Relaxed surfaces of CoGe (C2/m)

Miller indices refer to the conventional cell with roughly a = 11.6 Å, b = 3.7 Å, c = 4.9 Å, beta = 99.5°. A slab's termination, or an adsorbate's site, needn't be the most stable one. Unless it was free, the lattice is the bulk crystal's, which may come from another functional.

A (31-1) slab (40 Co and 40 Ge atoms), relaxed in r2SCAN:
80
Lattice="6.1278 0 0 -2.1229 13.8163 0 0 0 26.2679" pbc="T T F"
Ge 1.501 13.323 7.758
Ge 2.825 3.132 7.869
Ge -1.33 9.95 7.887
Co 0.92 4.388 7.969
Ge -0.49 6.228 7.953
Co 3.033 11.487 7.961
Co 1.763 0.972 8.234
Ge -0.209 2.23 8.164
Co 3.868 7.776 8.249
Ge 2.026 9.19 8.224
Ge -1.006 12.51 8.66
Ge 2.786 5.733 8.769
Co 4.734 4.088 8.869
Co 0.665 10.94 8.894
Co 5.533 0.077 9.125
Co -0.164 8.5 9.296
Co 3.787 1.733 9.41
Co 0.924 13.289 10.097
Co 4.878 6.331 10.191
Ge 2.616 11.551 10.218
Ge 0.573 4.65 10.253
Ge 1.75 1.41 10.505
Ge 3.794 8.363 10.474
Co -0.355 2.391 10.61
Co 1.671 9.347 10.648
Ge -0.434 10.372 10.842
Ge 3.693 3.557 10.878
Ge 0.752 7.226 11.2
Co -1.45 12.516 11.207
Co 2.589 5.569 11.285
Ge 4.83 0.374 11.36
Co 3.613 10.237 11.927
Co 1.566 3.311 11.951
Co 2.665 7.93 12.528
Ge 0.406 13.19 12.544
Co 0.669 1.039 12.567
Ge 4.523 6.291 12.577
Ge 5.581 3.02 12.939
Ge 1.504 9.924 12.929
Co -0.539 11.051 13.1
Co 3.536 4.116 13.168
Ge 1.493 5.242 13.339
Ge 3.544 12.146 13.329
Co 4.451 0.312 13.701
Ge 2.591 1.977 13.724
Co 0.332 7.237 13.74
Ge 4.602 8.875 13.69
Co -0.616 4.93 14.341
Co 1.432 11.856 14.317
Ge 0.29 0.976 14.908
Co 0.408 9.598 14.983
Co 4.447 2.651 15.061
Ge 2.245 7.941 15.068
Ge 3.432 4.795 15.425
Ge -0.696 11.61 15.39
Co 1.327 5.82 15.62
Co 3.352 12.776 15.657
Ge -0.797 6.804 15.794
Ge 1.247 13.757 15.763
Ge 0.382 3.616 16.049
Ge 2.424 10.517 16.015
Co 4.247 8.836 16.077
Co 2.073 1.878 16.171
Co -0.79 13.434 16.858
Co 3.161 6.667 16.971
Co 5.715 1.273 17.143
Co 2.332 4.227 17.374
Co 4.391 11.079 17.399
Ge 0.211 9.434 17.499
Ge 4.003 2.656 17.608
Co 3.358 0.379 18.034
Ge 0.971 5.977 18.044
Co -0.871 7.391 18.019
Ge 3.206 12.937 18.104
Co -0.036 3.68 18.307
Ge 3.487 8.939 18.315
Co 2.077 10.779 18.298
Ge 4.327 5.217 18.381
Ge 0.172 12.035 18.399
Ge 1.496 1.843 18.51

A (31-1) slab (20 Co and 20 Ge atoms), relaxed in r2SCAN with the first 15 atoms held:
40
Lattice="6.1278 0 0 2.0025 6.9081 0 0 0 25.6283" pbc="T T F"
Co 0.969 2.269 10.63
Ge 5.235 3.929 10.617
Co 0 0 11.27
Ge 2.895 2.979 11.922
Co 7.162 4.639 11.909
Ge 6.021 6.661 12.314
Co 1.938 0.826 12.494
Ge 5.985 1.899 12.675
Co 4.844 3.921 13.08
Ge 2.983 5.58 13.066
Co 3.876 1.652 13.719
Ge 6.771 4.631 14.372
Co 4.909 6.291 14.359
Ge 1.766 1.405 14.763
Co 5.813 2.478 14.944
Ge 3.299 6.704 7.228
Co 5.492 1.07 7.316
Ge 4.014 2.907 7.289
Co 2.258 4.548 7.59
Ge 6.405 5.733 7.639
Ge 1.222 2.424 8.125
Co 3.179 0.749 8.245
Co 4.337 5.178 8.677
Co 3.249 3.055 9.525
Ge 5.107 1.369 9.587
Ge 2.137 5.059 9.834
Co 6.158 6.071 10.044
Ge 2.066 0.197 10.198
Ge 3.729 3.565 15.13
Ge 4.872 0.338 15.43
Co 2.471 5.538 15.529
Co 1.673 3.243 16.206
Co 6.049 4.849 16.584
Co 0.699 0.93 16.779
Ge 4.4 6.312 16.972
Co 3.688 4.081 17.386
Ge 5.521 2.658 17.461
Co 4.467 0.4 17.688
Ge 2.713 1.925 17.774
Ge 1.853 5.501 17.869

A (510) slab (24 Co and 24 Ge atoms), relaxed in r2SCAN:
48
Lattice="4.8733 0 0 -0.9394 10.9116 0 0 0 24.3779" pbc="T T F"
Ge 0.444 3.485 7.101
Ge 2.725 5.795 7.189
Co 0.275 5.759 7.38
Co 1.753 7.996 7.37
Co 1.625 1.549 7.504
Co 3.916 1.56 7.467
Ge -0.647 7.989 7.468
Ge 1.807 10.376 7.459
Ge 0.297 0.238 8.87
Co 0.554 9.199 9.193
Co 2.975 9.176 9.204
Ge 2.762 2.51 9.272
Co 1.776 4.747 9.277
Co 0.296 2.585 9.373
Ge 4.208 4.882 9.404
Ge 1.738 7.152 9.517
Ge -0.66 8.004 10.829
Ge 1.737 10.256 11.04
Co 0.538 6.005 11.148
Co -0.678 10.35 11.129
Co 2.969 6.005 11.179
Co 1.8 1.659 11.34
Ge 4.248 1.685 11.46
Ge 1.739 4.012 11.539
Ge 4.25 4.852 12.838
Ge 1.741 7.179 12.918
Co 4.189 7.205 13.038
Co 0.578 2.859 13.23
Co 3.02 2.859 13.199
Co 0.854 9.426 13.249
Ge 3.313 9.519 13.338
Ge 1.776 0.86 13.549
Ge 4.251 1.712 14.861
Ge 1.781 3.982 14.974
Co 0.82 6.28 15.005
Co 4.213 4.118 15.101
Ge 3.228 6.355 15.106
Co -0.378 10.577 15.185
Co 2.075 10.6 15.174
Ge 0.819 8.626 15.508
Ge 1.762 0.875 16.91
Co -0.509 7.316 16.874
Co 2.073 7.304 16.911
Ge 3.243 9.4 16.919
Co 4.236 0.868 17.008
Co 0.84 3.105 16.998
Ge 3.264 3.069 17.188
Ge 0.672 5.379 17.277

A (100) slab (12 Co and 12 Ge atoms), relaxed in r2SCAN with the first 11 atoms held:
24
Lattice="3.715 0 0 0 4.8733 0 0 0 29.8863" pbc="T T F"
Ge 0 0.297 11.421
Ge 1.857 2.701 12.738
Co 1.857 0.279 12.871
Co 0 1.777 14.121
Ge 0 4.227 14.255
Ge 1.857 1.758 15.571
Co 0 0.558 16.36
Co 0 2.995 16.36
Ge 1.857 4.231 17.149
Ge 0 1.762 18.465
Co 0 4.212 18.599
Ge 0 3.774 7.146
Co 0 1.319 7.499
Co 1.857 2.763 8.365
Ge 1.857 0.316 8.53
Ge 0 2.69 9.846
Co 1.857 1.498 10.621
Co 1.857 3.924 10.635
Co 1.857 0.848 19.898
Ge 1.857 3.311 19.958
Ge 0 0.842 21.411
Co 1.857 2.121 22.018
Co 1.857 4.488 22.084
Ge 0 3.279 22.703

A (010) slab (24 Co and 24 Ge atoms), relaxed in r2SCAN:
48
Lattice="4.8733 0 0 -1.8788 11.4553 0 0 0 23.3074" pbc="T T F"
Ge 2.303 4.533 6.934
Ge 0.691 6.922 6.934
Ge 3.712 2.001 7.019
Ge -0.717 9.454 7.019
Co 0 0 7.109
Co 2.437 0 7.075
Co 1.287 2.277 7.127
Co 1.708 9.178 7.127
Co -0.939 5.728 8.63
Ge 0.283 3.626 8.842
Co 1.497 5.728 8.827
Ge 2.711 7.83 8.842
Ge 1.259 0.782 8.893
Ge 1.735 10.673 8.893
Co 2.752 3.459 8.99
Co 0.243 7.997 8.99
Ge 2.748 5.005 10.661
Ge 0.247 6.45 10.661
Co 0 0 10.769
Co 2.437 0 10.78
Ge 3.645 2.09 10.771
Co 1.207 2.221 10.762
Co 1.787 9.234 10.762
Ge -0.651 9.365 10.771
Co 2.726 3.506 12.546
Ge 0.289 3.638 12.536
Co -0.939 5.728 12.538
Co 1.497 5.728 12.527
Ge 2.706 7.818 12.536
Co 0.268 7.949 12.546
Ge 1.186 0.722 12.646
Ge 1.808 10.733 12.646
Co 1.182 2.269 14.317
Co 1.813 9.186 14.317
Ge 2.675 4.946 14.414
Ge 0.32 6.51 14.414
Co 2.437 0 14.481
Ge 3.651 2.102 14.466
Ge -0.656 9.353 14.466
Co 0 0 14.678
Co 2.647 3.451 16.181
Co -0.939 5.728 16.198
Co 1.497 5.728 16.233
Co 0.347 8.005 16.181
Ge 0.222 3.726 16.289
Ge 2.772 7.729 16.289
Ge 1.63 1.195 16.374
Ge 1.364 10.261 16.374
